Trigonal Sr2AuO2Cl from first principles

Sr2AuO2Cl was built from Ba2AuO2Br (R-3m; itself a constructed crystal) by replacing Ba by Sr, then replacing Br by Cl.

Structure relaxed by r2SCAN in our DFT code. Also run on that structure: the hybrid HSE06 (our DFT code). Relaxed separately: PBEsol (our DFT code) and the machine-learned potential MACE-MPA-0.

Computing times, on virtual CPUs of a shared AMD EPYC server
Method | k-points | One run
r2SCAN (our DFT code) | 7×7×7 | 34 s on 1 CPU
PBEsol (our DFT code) | 7×7×7 | 29 s on 1 CPU
r2SCAN+D3(BJ) (our DFT code) | 7×7×7 | 21 s on 1 CPU
r2SCAN50 (VASP) | 4×4×4 | not given
HSE06 (our DFT code) | 4×4×4 | 40 s on 1 CPU
MACE-MPA-0 | n/a | under 1 s on 1 CPU
One run is the wall time to compute the 6-atom cell from scratch, at fixed geometry with those k-points, plus any analysis of its bands, orbitals and charges, which differs between methods.

Band gap (eV): r2SCAN gives 2.97, HSE06 gives 3.90, PBEsol gives 2.54
Formation energy (eV/atom): r2SCAN gives −2.323, PBEsol gives −2.140, MACE-MPA-0 gives −2.192
Volume per atom (Å³): r2SCAN gives 22.17, PBEsol gives 21.61, MACE-MPA-0 gives 22.73
Mean static permittivity: r2SCAN gives 7.9, PBEsol gives 8.6
Bulk modulus (GPa): PBEsol gives 54, MACE-MPA-0 gives 46
Harmonic-mean electron mass (m_e): r2SCAN gives 0.633, PBEsol gives 0.602
Mean electronic permittivity: r2SCAN gives 3.54, PBEsol gives 3.85
Shear modulus (GPa): PBEsol gives 18, MACE-MPA-0 gives 12

In r2SCAN the gap is direct; the valence edge is mainly O p and Au d. r2SCAN50 typically makes a semiconductor's gap 2.2 eV too wide. The hybrid r2SCAN50 in the program VASP disagrees on the band gap, giving 6.83 eV.

At 0 K, r2SCAN finds no imaginary vibration at the zone centre.

The crystal is trigonal (R-3m). Its primitive cell in POSCAR format:
Sr2AuO2Cl
1.0
2.0214 3.5013 0
-2.0214 3.5013 0
0 -2.3342 9.3967
O Cl Sr Au
2 1 2 1
Direct
0.0712 0.0712 0.2135
0.9288 0.9288 0.7865
0.5 0.5 0.5
0.2418 0.2418 0.7253
0.7582 0.7582 0.2747
0 0 0

Sr has 3 Cl at 3.15 and 3 O at 2.40 Å.